Relaxed surfaces of YRe4Si2 (P42/mnm)

Miller indices refer to the conventional cell with roughly a = 7.4 Å, c = 4.1 Å. A slab's termination, or an adsorbate's site, needn't be the most stable one. Unless it was free, the lattice is the bulk crystal's, which may come from another functional.

A (110) slab (16 Re, 8 Si and 4 Y atoms), relaxed in r2SCAN with the first 11 atoms held:
28
Lattice="4.1218 0 0 0 10.4109 0 0 0 24.4169" pbc="T T F"
Re 2.061 3.911 10.585
Re 2.061 6.499 10.585
Si 0 0 10.678
Re 0 2.271 11.561
Re 0 8.14 11.561
Y 2.061 0 12.855
Si 2.061 3.028 12.855
Y 0 5.205 12.855
Si 2.061 7.383 12.855
Re 0 2.271 14.149
Re 0 8.14 14.149
Y 2.061 5.205 7.729
Y 0 0 7.762
Si 2.061 2.27 7.777
Si 2.061 8.141 7.777
Re 0 2.933 8.993
Re 0 7.478 8.993
Si 0 5.205 9.734
Re 2.061 1.27 9.992
Re 2.061 9.141 9.992
Re 2.061 3.933 15.199
Re 2.061 6.478 15.199
Si 0 0 15.275
Re 2.061 1.341 15.834
Re 2.061 9.07 15.834
Si 0 5.205 16.272
Re 0 2.761 16.504
Re 0 7.65 16.504

A (100) slab (32 Re, 16 Si and 8 Y atoms), relaxed in r2SCAN:
56
Lattice="7.3616 0 0 0 8.2437 0 0 0 30.0232" pbc="T T F"
Y 7.331 0 7.73
Re 4.558 2.034 8.56
Re 4.558 6.21 8.56
Re 3.068 0 8.907
Si 1.691 2.106 8.885
Si 1.691 6.137 8.885
Re 3.23 4.122 8.993
Si 5.568 4.122 9.72
Si 5.367 0 9.842
Re 6.8 2.027 10.002
Re 6.8 6.217 10.002
Re 1.13 4.122 10.446
Re 1.162 0 10.532
Y 3.727 2.114 11.303
Y 3.727 6.13 11.303
Re 6.261 0 12.079
Re 6.286 4.122 12.072
Re 0.61 2.056 12.484
Re 0.61 6.187 12.484
Si 2.055 4.122 12.741
Si 2.087 0 12.783
Si 5.76 2.066 13.548
Si 5.76 6.178 13.548
Re 4.319 0 13.804
Re 4.306 4.122 13.801
Re 2.547 2.067 14.241
Re 2.547 6.177 14.241
Y 7.359 0 15.016
Y 0.002 4.122 15.008
Re 4.815 2.055 15.782
Re 4.815 6.189 15.782
Re 3.055 0 16.222
Re 3.042 4.122 16.22
Si 1.601 2.056 16.475
Si 1.601 6.188 16.475
Si 5.274 4.122 17.24
Si 5.307 0 17.282
Re 6.751 2.065 17.54
Re 6.751 6.178 17.54
Re 1.101 4.122 17.944
Re 1.075 0 17.951
Y 3.635 2.008 18.72
Y 3.635 6.236 18.72
Re 6.2 4.122 19.491
Re 6.231 0 19.577
Re 0.561 2.095 20.021
Re 0.561 6.148 20.021
Si 1.994 4.122 20.181
Si 1.794 0 20.303
Re 4.132 0 21.031
Si 5.671 2.016 21.139
Re 4.294 4.122 21.116
Si 5.671 6.228 21.139
Re 2.804 2.088 21.463
Re 2.804 6.155 21.463
Y 0.031 4.122 22.293

A (221) slab (40 Re, 20 Si and 10 Y atoms), relaxed in r2SCAN with the first 26 atoms held:
70
Lattice="10.4109 0 0 5.2054 9.7496 0 0 0 25.944" pbc="T T F"
Re 2.935 2.794 10.945
Re 7.476 2.794 10.945
Y 5.205 5.228 10.951
Si 8.233 5.228 10.951
Si 12.588 5.228 10.951
Re 7.476 7.661 10.957
Re 13.346 7.661 10.957
Re 3.911 0.176 11.232
Re 6.499 0.176 11.232
Si 5.205 2.323 11.692
Y 10.411 6.97 12.051
Si 10.411 1.869 12.411
Re 9.117 4.015 12.871
Re 11.705 4.015 12.871
Re 7.476 6.279 13.146
Re 13.346 6.279 13.146
Re 2.271 1.397 13.158
Re 8.14 1.397 13.158
Y 5.205 8.713 13.152
Si 8.233 8.713 13.152
Si 12.588 8.713 13.152
Re 3.911 3.661 13.433
Re 6.499 3.661 13.433
Si 5.205 5.808 13.893
Y 5.205 0.706 14.252
Si 10.411 5.354 14.612
Y 5.205 9.614 7.723
Si 5.205 4.645 7.966
Re 3.926 6.715 8.591
Re 6.485 6.715 8.591
Si 2.277 1.684 8.672
Si 8.134 1.684 8.672
Y 5.205 1.81 8.705
Re 2.955 4.175 8.852
Re 7.456 4.175 8.852
Re 8.032 8.913 8.87
Re 12.789 8.913 8.87
Re 9.133 6.423 9.077
Re 11.689 6.423 9.077
Si 10.411 8.646 9.058
Y 10.411 3.498 9.754
Si 5.205 8.17 10.209
Re 1.28 0.576 10.655
Re 9.131 0.576 10.655
Re 9.14 7.499 15.152
Re 11.682 7.499 15.152
Re 2.256 0.038 15.301
Re 8.155 0.038 15.301
Y 10.411 2.403 15.349
Si 3.062 2.456 15.326
Si 7.349 2.456 15.326
Re 8.149 4.889 15.342
Re 12.672 4.889 15.342
Re 3.943 7.125 15.621
Re 6.468 7.125 15.621
Si 5.205 9.215 16.242
Y 5.205 4.208 16.563
Re 3.924 1.28 17.206
Re 6.487 1.28 17.206
Re 2.248 3.533 17.419
Re 8.163 3.533 17.419
Re 8.047 8.537 17.391
Re 12.775 8.537 17.391
Si 7.516 6.028 17.545
Si 13.306 6.028 17.545
Si 10.411 8.845 17.474
Re 1.295 1.032 17.678
Re 9.116 1.032 17.678
Y 10.411 5.895 17.667
Si 10.411 3.076 18.333

A (211) slab (32 Re, 16 Si and 8 Y atoms), relaxed in r2SCAN:
56
Lattice="8.437 0 0 -4.0274 10.2923 0 0 0 24.7932" pbc="T T F"
Si 4.016 2.069 7.781
Re 1.361 10.202 7.944
Re 2.617 7.857 8.023
Si -0.163 1.745 8.201
Re 1.817 3.202 8.391
Y 4.382 5.005 8.45
Y -1.941 10.218 8.507
Re 1.239 5.878 8.583
Si 0.226 8.23 8.554
Re -0.739 4.146 8.74
Re -1.415 6.601 8.962
Re 6.042 2.291 9.17
Si 4.779 7.827 9.155
Re 3.449 10.034 9.403
Re 3.349 2.476 10.212
Re 4.76 0.026 10.309
Si 2.091 4.647 10.456
Si 6.247 4.26 10.751
Re -0.181 5.679 10.983
Re -0.798 8.418 11.046
Y 0.159 2.385 11.122
Y 2.385 7.523 11.059
Re 5.568 6.656 11.193
Re -3.43 9.325 11.334
Si 2.517 0.524 11.424
Si 6.731 0.097 11.803
Re 5.415 2.28 11.907
Re 4.036 4.721 11.868
Re 2.77 2.58 12.925
Re 1.391 5.022 12.886
Si 0.074 7.205 12.99
Si 4.288 6.778 13.369
Re -2.229 8.269 13.459
Re 1.238 0.646 13.6
Y -1.791 4.916 13.671
Re 3.576 9.177 13.747
Y 0.393 10.071 13.734
Re 6.986 1.623 13.81
Si 0.559 3.042 14.043
Si 4.715 2.654 14.337
Re 2.046 7.276 14.484
Re 3.457 4.826 14.581
Re -0.671 7.56 15.39
Re 0.763 5.011 15.623
Si -2.001 9.767 15.638
Re -0.217 0.701 15.832
Re -0.892 3.155 16.053
Re 5.567 1.424 16.21
Si 2.552 9.364 16.239
Y 2.424 2.297 16.344
Y 4.719 7.376 16.286
Re 4.988 4.1 16.402
Si -1.468 5.557 16.593
Re 1.417 7.392 16.849
Re 0.161 9.737 16.771
Si 2.79 5.232 17.013

A (210) slab (64 Re, 32 Si and 16 Y atoms), relaxed in r2SCAN:
112
Lattice="4.1218 0 0 0 32.922 0 0 0 28.4688" pbc="T T F"
Y 2.061 30.613 7.67
Re 2.061 24.124 8.069
Re 2.061 7.486 8.189
Re 0 28.245 8.154
Re 0 11.656 8.357
Re 2.061 26.811 8.502
Si 0 8.861 8.626
Si 2.061 17.052 8.643
Si 0 25.504 8.576
Re 2.061 10.123 8.659
Si 2.061 0.557 8.775
Re 0 23.018 8.986
Re 0 6.402 9.139
Si 0 13.974 9.123
Y 0 19.469 9.215
Y 0 2.925 9.393
Si 2.061 21.688 9.507
Re 0 16.307 9.601
Si 0 30.237 9.617
Si 2.061 5.116 9.655
Re 0 32.648 9.693
Re 2.061 12.496 9.905
Re 2.061 28.898 10.125
Re 0 10.577 10.544
Re 2.061 14.957 10.547
Re 0 27.196 10.524
Re 2.061 31.433 10.764
Y 2.061 24.61 10.851
Y 2.061 8.045 10.98
Re 2.061 17.759 11.054
Re 2.061 1.261 11.177
Re 0 21.984 11.263
Re 0 5.469 11.448
Re 2.061 20.29 11.614
Re 2.061 3.802 11.798
Si 2.061 10.977 11.907
Si 0 18.902 12.138
Si 2.061 27.432 12.065
Re 0 16.45 12.18
Si 0 2.393 12.307
Re 0 32.86 12.321
Y 0 13.159 12.353
Y 0 29.569 12.615
Re 0 9.827 12.941
Si 0 23.813 12.91
Re 0 26.282 12.912
Si 2.061 15.259 12.997
Si 0 7.34 13.09
Si 2.061 31.696 13.197
Re 2.061 22.443 13.303
Re 2.061 5.966 13.488
Re 0 20.758 13.691
Re 0 4.264 13.872
Re 2.061 24.967 14.006
Re 2.061 8.497 14.14
Y 2.061 18.118 14.159
Y 2.061 1.635 14.309
Re 2.061 11.256 14.329
Re 2.061 27.709 14.462
Re 0 15.49 14.597
Re 0 31.917 14.778
Re 2.061 13.787 14.981
Re 2.061 30.232 15.166
Si 2.061 20.98 15.272
Si 0 12.414 15.379
Si 2.061 4.494 15.472
Re 0 9.926 15.527
Re 0 26.393 15.557
Si 0 28.862 15.559
Y 0 23.106 15.854
Y 0 6.595 16.116
Re 0 19.815 16.148
Si 0 17.36 16.162
Si 0 0.852 16.331
Re 0 3.303 16.289
Si 2.061 25.243 16.404
Si 2.061 8.776 16.562
Re 2.061 15.951 16.671
Re 2.061 32.385 16.855
Re 0 14.284 17.021
Re 0 30.691 17.206
Re 2.061 18.492 17.292
Re 2.061 1.994 17.415
Y 2.061 11.709 17.488
Y 2.061 28.065 17.617
Re 2.061 21.242 17.705
Re 2.061 4.796 17.922
Re 0 9.177 17.925
Re 0 25.48 17.945
Re 2.061 23.777 18.344
Re 2.061 7.257 18.563
Si 2.061 14.637 18.814
Re 0 20.027 18.775
Re 0 3.446 18.868
Si 0 22.438 18.852
Si 2.061 30.987 18.962
Y 0 16.828 19.076
Y 0 0.284 19.254
Si 0 5.78 19.346
Re 0 13.351 19.33
Re 0 29.657 19.483
Si 2.061 19.196 19.694
Si 2.061 2.701 19.826
Re 2.061 9.63 19.809
Si 0 10.892 19.843
Si 0 27.171 19.893
Re 2.061 25.865 19.966
Re 0 8.097 20.112
Re 2.061 12.267 20.28
Re 0 24.43 20.315
Re 2.061 28.551 20.4
Y 2.061 22.062 20.799

A (310) slab (40 Re, 20 Si and 10 Y atoms), relaxed in r2SCAN:
70
Lattice="4.1218 0 0 0 23.2794 0 0 0 26.5594" pbc="T T F"
Si 2.061 22.941 7.692
Si 0 19.646 7.898
Re 2.061 6.823 8.099
Y 2.061 14.066 8.505
Re 0 16.831 8.545
Re 2.061 18.281 8.484
Re 0 22.045 8.545
Y 0 1.993 8.584
Re 0 5.593 8.848
Si 0 8.108 8.798
Re 0 10.901 8.928
Re 2.061 9.384 8.973
Si 2.061 4.188 9.165
Re 2.061 20.663 9.304
Si 2.061 16.528 10.088
Re 2.061 0.089 10.169
Si 0 12.912 10.339
Re 2.061 11.41 10.7
Re 0 15.326 10.652
Y 2.061 6.904 10.926
Y 0 18.625 10.9
Re 0 4.248 10.951
Re 0 9.477 10.969
Re 2.061 2.519 11.063
Re 0 21.903 11.117
Si 0 1.06 11.402
Re 2.061 13.786 11.661
Si 2.061 20.627 11.776
Si 2.061 9.606 12.449
Re 2.061 16.439 12.481
Si 0 5.826 12.853
Re 2.061 4.417 13.045
Re 0 2.693 13.178
Re 0 8.29 13.227
Y 2.061 0 13.28
Y 0 11.64 13.28
Re 0 14.989 13.332
Re 0 20.586 13.381
Re 2.061 18.862 13.514
Si 0 17.453 13.707
Re 2.061 6.84 14.079
Si 2.061 13.674 14.11
Si 2.061 2.652 14.783
Re 2.061 9.494 14.899
Si 0 22.219 15.157
Re 0 1.376 15.442
Re 2.061 20.76 15.497
Re 0 13.802 15.591
Y 2.061 16.376 15.633
Re 0 19.032 15.608
Y 0 4.655 15.659
Re 0 7.954 15.907
Re 2.061 11.869 15.859
Si 0 10.367 16.22
Re 2.061 23.191 16.39
Si 2.061 6.751 16.471
Re 2.061 2.616 17.255
Si 2.061 19.092 17.394
Re 0 12.379 17.631
Re 2.061 13.895 17.586
Re 0 17.687 17.711
Si 0 15.171 17.762
Re 0 1.234 18.014
Re 0 6.449 18.015
Y 0 21.286 17.975
Re 2.061 4.998 18.076
Y 2.061 9.214 18.054
Re 2.061 16.456 18.461
Si 0 3.634 18.661
Si 2.061 0.338 18.868

A (201) slab (32 Re, 16 Si and 8 Y atoms), relaxed in r2SCAN:
56
Lattice="7.3616 0 0 0 11.0522 0 0 0 25.9392" pbc="T T F"
Si 5.775 0.579 7.793
Re 6.719 6.353 7.885
Re 6.335 9.07 7.858
Y 0.013 3.193 8.176
Si 1.613 5.645 8.375
Re 1.082 8.101 8.803
Re 0.488 10.875 8.839
Re 4.47 2.328 9.083
Re 4.905 5.077 9.059
Si 5.1 7.598 9.265
Y 3.646 10.181 9.434
Si 2.114 1.6 9.595
Re 2.566 4.101 10.007
Re 2.973 6.905 10.058
Re 6.216 1.134 10.352
Re 6.639 9.327 10.483
Si 5.864 3.627 10.691
Y 7.353 6.174 10.898
Si 1.557 8.717 11.186
Re 0.721 2.923 11.365
Re 1.189 0.169 11.462
Re 4.37 5.395 11.767
Re 4.793 8.155 11.781
Si 5.236 10.675 12.018
Y 3.671 2.134 12.228
Si 2.125 4.705 12.475
Re 2.514 7.198 12.825
Re 3.018 10.022 12.781
Re 6.195 4.185 13.114
Re 6.699 1.361 13.158
Si 5.806 6.678 13.464
Y 7.352 9.25 13.711
Si 1.556 0.708 13.921
Re 1.112 3.229 14.158
Re 0.689 5.988 14.173
Re 4.87 0.162 14.478
Re 4.402 8.46 14.574
Si 5.238 2.666 14.754
Y 3.673 5.209 15.041
Si 2.183 7.756 15.248
Re 2.958 2.056 15.456
Re 2.535 10.249 15.588
Re 6.654 4.478 15.882
Re 6.246 7.282 15.932
Si 5.795 9.783 16.344
Y 7.327 1.202 16.505
Si 1.419 3.785 16.674
Re 1.224 6.306 16.88
Re 0.79 9.056 16.856
Re 4.169 0.508 17.1
Re 4.763 3.283 17.136
Si 5.294 5.738 17.565
Y 3.694 8.19 17.764
Re 2.654 2.313 18.081
Re 3.039 5.03 18.054
Si 2.094 10.804 18.146

A (221) slab (80 Re, 40 Si and 20 Y atoms), relaxed in r2SCAN:
140
Lattice="11.0522 0 0 1.2455 18.3677 0 0 0 26.3035" pbc="T T F"
Y 12.091 18.352 7.734
Si 1.592 6.822 7.937
Si 7.765 15.976 7.993
Y 10.148 5.505 8.591
Re 4 6.632 8.606
Re 2.776 8.92 8.627
Re 10.195 15.845 8.64
Si 3.746 17.248 8.569
Re 8.97 18.088 8.622
Si 0.302 2.857 8.737
Si 8.66 7.981 8.734
Y 5.206 14.714 8.693
Si 6.431 12.079 8.82
Re 6.288 17.771 8.818
Re 8.894 2.135 8.853
Si 7.551 4.113 8.877
Re 2.263 4.613 8.852
Re 6.665 6.338 8.891
Re 11.176 8.595 8.867
Re 3.988 11.312 8.938
Re 8.393 13.787 8.922
Re 1.764 15.532 8.906
Re 6.217 1.932 9.039
Si 2.636 13.295 8.999
Re 5.002 4.196 9.094
Re 1.302 11.106 9.142
Re 11.134 13.371 9.154
Y 3.026 1.698 9.705
Y 9.171 10.866 9.784
Si 4.774 8.489 10.057
Si 10.876 17.613 10.244
Re 2.352 17.493 10.613
Re 10.924 1.368 10.675
Re 7.214 8.363 10.666
Re 6.015 10.577 10.711
Si 5.609 0.614 10.914
Re 1.056 3.955 10.913
Y 2.195 7.113 10.926
Re 9.989 7.939 10.923
Re 5.027 17.17 10.884
Re 8.105 1.039 10.986
Si 3.563 4.375 11.003
Re 5.33 6.224 11.008
Si 0.691 9.773 11.015
Re 3.204 10.195 11.033
Re 7.173 13.179 10.99
Y 8.272 16.292 10.985
Re 9.377 3.594 11.065
Re 8.139 5.83 11.117
Si 9.691 13.561 11.061
Re 11.47 15.378 11.071
Re 4.433 12.755 11.166
Re 3.176 14.959 11.265
Si 10.629 5.725 11.635
Si 5.649 14.95 11.716
Y 6.187 3.336 11.95
Y 1.24 12.486 12.046
Si 1.709 0.803 12.363
Si 7.805 10.056 12.416
Re 4.182 0.749 12.834
Re 2.934 2.991 12.883
Re 10.277 9.944 12.913
Re 9.051 12.2 12.951
Si 8.753 2.251 13.061
Re 0.217 2.623 13.068
Si 6.673 5.994 13.139
Re 8.464 7.82 13.103
Re 6.316 11.842 13.126
Re 3.581 16.933 13.139
Re 6.888 0.458 13.165
Re 4.152 5.549 13.177
Y 5.234 8.696 13.152
Re 2.004 9.571 13.2
Si 3.796 11.397 13.164
Re 10.252 14.769 13.236
Si 1.716 15.14 13.242
Y 11.383 17.879 13.152
Re 1.418 5.191 13.353
Re 11.243 7.447 13.391
Re 7.534 14.401 13.421
Re 6.287 16.642 13.469
Si 2.663 7.336 13.887
Si 8.76 16.588 13.941
Y 9.229 4.905 14.258
Y 4.282 14.055 14.353
Si 4.82 2.441 14.588
Si 10.892 11.667 14.668
Re 7.292 2.432 15.038
Re 6.036 4.636 15.138
Re 10.051 2.013 15.233
Si 0.777 3.83 15.242
Re 2.33 11.561 15.187
Re 1.091 13.797 15.238
Y 2.197 1.099 15.319
Re 3.296 4.212 15.313
Re 7.265 7.196 15.27
Si 9.777 7.618 15.288
Re 5.138 11.167 15.295
Si 6.906 13.016 15.3
Re 2.364 16.352 15.317
Re 5.442 0.221 15.42
Re 11.532 9.452 15.381
Y 8.273 10.278 15.377
Re 9.413 13.437 15.391
Si 4.86 16.777 15.39
Re 4.454 6.814 15.593
Re 3.255 9.029 15.638
Re 10.597 16.023 15.628
Re 9.362 18.266 15.69
Si 11.89 18.146 16.06
Si 5.695 8.902 16.247
Y 1.298 6.525 16.52
Y 7.443 15.693 16.599
Re 10.387 4.02 17.15
Re 9.167 6.285 17.161
Re 5.466 13.196 17.209
Si 7.833 4.096 17.304
Re 4.251 15.459 17.264
Re 8.704 1.859 17.397
Re 2.076 3.604 17.381
Re 6.481 6.079 17.365
Re 10.345 8.797 17.437
Re 3.804 11.053 17.413
Si 2.917 13.278 17.426
Si 4.037 5.312 17.484
Re 8.206 12.778 17.452
Re 1.575 15.256 17.45
Re 5.426 17.988 17.486
Y 5.263 2.677 17.611
Si 1.809 9.41 17.57
Si 10.167 14.535 17.566
Si 6.723 0.143 17.735
Re 0.274 1.547 17.664
Re 7.693 8.471 17.677
Re 6.469 10.759 17.698
Y 11.373 11.886 17.713
Re 2.744 17.67 17.681
Si 2.704 1.415 18.311
Si 8.877 10.569 18.367
Y 10.675 17.407 18.569
